Relaxed structures: FrRb2Br3

Films of FrRb2Br3 with (10-10) faces were cut to different thicknesses. Each has the bulk's composition, and bare surfaces. Indices refer to the conventional cell of the ordered crystal (P-3m1). The in-plane lattice was held at the bulk's, and all atoms relaxed.

FrRb2Br3 (P-3m1), relaxed in PBEsol:
{"group": "P-3m1", "cell": {"a": 4.944, "c": 12.188}, "sites": [["Br", "1b", 0, 0, 0.5], ["Br", "2d", "1/3", "2/3", 0.816], ["Fr", "1a", 0, 0, 0], ["Rb", "2d", "1/3", "2/3", 0.3418]]}

The (10-10) surface of FrRb2Br3 (P-3m1), 4.3 Å film, relaxed in HSE06:
6
Lattice="5.0426 0 0 0 12.442 0 0 0 15.8548" pbc="T T F"
Br 0 1.653 6.02
Rb 0 4.76 6.252
Fr 2.521 0 7.927
Br 2.521 6.221 7.927
Rb 0 7.682 9.603
Br 0 10.789 9.835

The (10-10) surface of FrRb2Br3 (P-3m1), 4.3 Å film, relaxed in PBEsol:
6
Lattice="4.9437 0 0 0 12.187 0 0 0 15.8548" pbc="T T F"
Br 0 1.594 6.013
Rb 0 4.666 6.255
Fr 2.472 0 7.927
Br 2.472 6.093 7.927
Rb 0 7.521 9.6
Br 0 10.593 9.842

The (10-10) surface of FrRb2Br3 (P-3m1), 4.3 Å film, relaxed in r2SCAN:
6
Lattice="5.0058 0 0 0 12.3859 0 0 0 15.8548" pbc="T T F"
Br 0 1.657 5.987
Rb 0 4.775 6.198
Fr 2.503 0 7.927
Br 2.503 6.193 7.927
Rb 0 7.611 9.657
Br 0 10.729 9.868

The (10-10) surface of FrRb2Br3 (P-3m1), 8.6 Å film, relaxed in HSE06:
12
Lattice="5.0426 0 0 0 12.442 0 0 0 20.1371" pbc="T T F"
Br 0 10.159 6.548
Rb 0 4.792 6.795
Fr 2.521 12.139 7.828
Br 2.521 6.252 8.143
Br 0 2.293 8.971
Rb 0 8.396 9.325
Rb 2.521 4.046 10.812
Br 2.521 10.149 11.166
Br 0 6.19 11.994
Fr 0 0.303 12.31
Rb 2.521 7.65 13.342
Br 2.521 2.283 13.589

The (10-10) surface of FrRb2Br3 (P-3m1), 8.6 Å film, relaxed in PBEsol:
12
Lattice="4.9437 0 0 0 12.187 0 0 0 20.1371" pbc="T T F"
Br 0 9.908 6.579
Rb 0 4.717 6.843
Fr 2.472 11.861 7.879
Br 2.472 6.154 8.207
Br 0 2.236 8.985
Rb 0 8.24 9.361
Rb 2.472 3.947 10.776
Br 2.472 9.951 11.153
Br 0 6.033 11.93
Fr 0 0.325 12.258
Rb 2.472 7.47 13.295
Br 2.472 2.279 13.558

The (10-10) surface of FrRb2Br3 (P-3m1), 8.6 Å film, relaxed in r2SCAN:
12
Lattice="5.0058 0 0 0 12.3859 0 0 0 20.1371" pbc="T T F"
Br 0 9.991 6.548
Rb 0 4.905 6.762
Fr 2.503 12.017 7.852
Br 2.503 6.304 8.205
Br 0 2.303 8.89
Rb 0 8.374 9.412
Rb 2.503 4.012 10.725
Br 2.503 10.083 11.247
Br 0 6.082 11.932
Fr 0 0.369 12.285
Rb 2.503 7.481 13.375
Br 2.503 2.395 13.589

The (10-10) surface of FrRb2Br3 (P-3m1), 12.8 Å film, relaxed in HSE06:
18
Lattice="5.0426 0 0 0 12.442 0 0 0 24.4194" pbc="T T F"
Br 0 10.103 6.487
Rb 0 4.68 6.782
Fr 2.521 12.157 7.638
Br 2.521 6.176 8.077
Br 0 2.296 9.079
Rb 0 8.317 9.283
Rb 2.521 4.193 10.847
Br 2.521 10.226 10.787
Fr 0 0 12.21
Br 0 6.221 12.21
Br 2.521 2.216 13.633
Rb 2.521 8.249 13.572
Rb 0 4.125 15.136
Br 0 10.146 15.34
Br 2.521 6.266 16.343
Fr 2.521 0.285 16.781
Rb 0 7.762 17.638
Br 0 2.339 17.932

The (10-10) surface of FrRb2Br3 (P-3m1), 12.8 Å film, relaxed in PBEsol:
18
Lattice="4.9437 0 0 0 12.187 0 0 0 24.4194" pbc="T T F"
Br 0 9.903 6.574
Rb 0 4.554 6.866
Fr 2.472 11.94 7.727
Br 2.472 6.047 8.155
Br 0 2.245 9.168
Rb 0 8.144 9.327
Br 2.472 10.02 10.785
Rb 2.472 4.103 10.885
Fr 0 0 12.21
Br 0 6.093 12.21
Rb 2.472 8.084 13.534
Br 2.472 2.167 13.634
Rb 0 4.043 15.092
Br 0 9.942 15.251
Br 2.472 6.14 16.264
Fr 2.472 0.247 16.692
Rb 0 7.633 17.554
Br 0 2.284 17.845

The (10-10) surface of FrRb2Br3 (P-3m1), 12.8 Å film, relaxed in r2SCAN:
18
Lattice="5.0058 0 0 0 12.3859 0 0 0 24.4194" pbc="T T F"
Br 0 9.993 6.496
Rb 0 4.691 6.784
Fr 2.503 12.11 7.636
Br 2.503 6.164 8.138
Br 0 2.298 9.099
Rb 0 8.266 9.318
Br 2.503 10.171 10.769
Rb 2.503 4.165 10.864
Fr 0 0 12.21
Br 0 6.193 12.21
Rb 2.503 8.221 13.555
Br 2.503 2.215 13.65
Rb 0 4.12 15.101
Br 0 10.088 15.32
Br 2.503 6.222 16.281
Fr 2.503 0.276 16.783
Rb 0 7.695 17.635
Br 0 2.393 17.924

The (10-10) surface of FrRb2Br3 (P-3m1), 17.1 Å film, relaxed in HSE06:
24
Lattice="5.0426 0 0 0 12.442 0 0 0 28.7016" pbc="T T F"
Br 0 10.035 6.454
Rb 0 4.756 6.738
Fr 2.521 12.116 7.571
Br 2.521 6.197 8.091
Br 0 2.301 8.976
Rb 0 8.328 9.304
Rb 2.521 4.156 10.802
Br 2.521 10.235 10.771
Fr 0 0.068 12.103
Br 0 6.163 12.18
Rb 2.521 8.179 13.582
Br 2.521 2.263 13.681
Br 0 10.179 15.021
Rb 0 4.263 15.12
Br 2.521 6.279 16.522
Fr 2.521 12.374 16.599
Br 0 2.207 17.931
Rb 0 8.286 17.9
Rb 2.521 4.114 19.397
Br 2.521 10.141 19.726
Br 0 6.245 20.61
Fr 0 0.326 21.131
Rb 2.521 7.686 21.963
Br 2.521 2.407 22.248

The (10-10) surface of FrRb2Br3 (P-3m1), 17.1 Å film, relaxed in PBEsol:
24
Lattice="4.9437 0 0 0 12.187 0 0 0 28.7016" pbc="T T F"
Br 0 9.792 6.597
Rb 0 4.678 6.863
Fr 2.472 11.872 7.697
Br 2.472 6.085 8.24
Br 0 2.252 9.071
Rb 0 8.155 9.427
Br 2.472 10.046 10.835
Rb 2.472 4.047 10.875
Fr 0 0.095 12.142
Br 0 6.019 12.219
Rb 2.472 8.005 13.58
Br 2.472 2.218 13.733
Br 0 9.969 14.969
Rb 0 4.182 15.122
Br 2.472 6.168 16.483
Fr 2.472 12.092 16.56
Rb 0 8.14 17.827
Br 0 2.141 17.867
Rb 2.472 4.032 19.274
Br 2.472 9.935 19.631
Br 0 6.102 20.461
Fr 0 0.315 21.005
Rb 2.472 7.509 21.838
Br 2.472 2.395 22.104

The (10-10) surface of FrRb2Br3 (P-3m1), 17.1 Å film, relaxed in r2SCAN:
24
Lattice="5.0058 0 0 0 12.3859 0 0 0 28.7016" pbc="T T F"
Br 0 9.843 6.496
Rb 0 4.88 6.764
Fr 2.503 12.024 7.562
Br 2.503 6.224 8.237
Br 0 2.312 8.944
Rb 0 8.29 9.425
Rb 2.503 4.091 10.826
Br 2.503 10.22 10.804
Fr 0 0.128 12.109
Br 0 6.092 12.194
Rb 2.503 8.115 13.555
Br 2.503 2.284 13.749
Br 0 10.102 14.953
Rb 0 4.271 15.146
Br 2.503 6.294 16.507
Fr 2.503 12.258 16.593
Br 0 2.166 17.898
Rb 0 8.294 17.875
Rb 2.503 4.096 19.276
Br 2.503 10.074 19.758
Br 0 6.162 20.464
Fr 0 0.362 21.14
Rb 2.503 7.506 21.938
Br 2.503 2.543 22.206
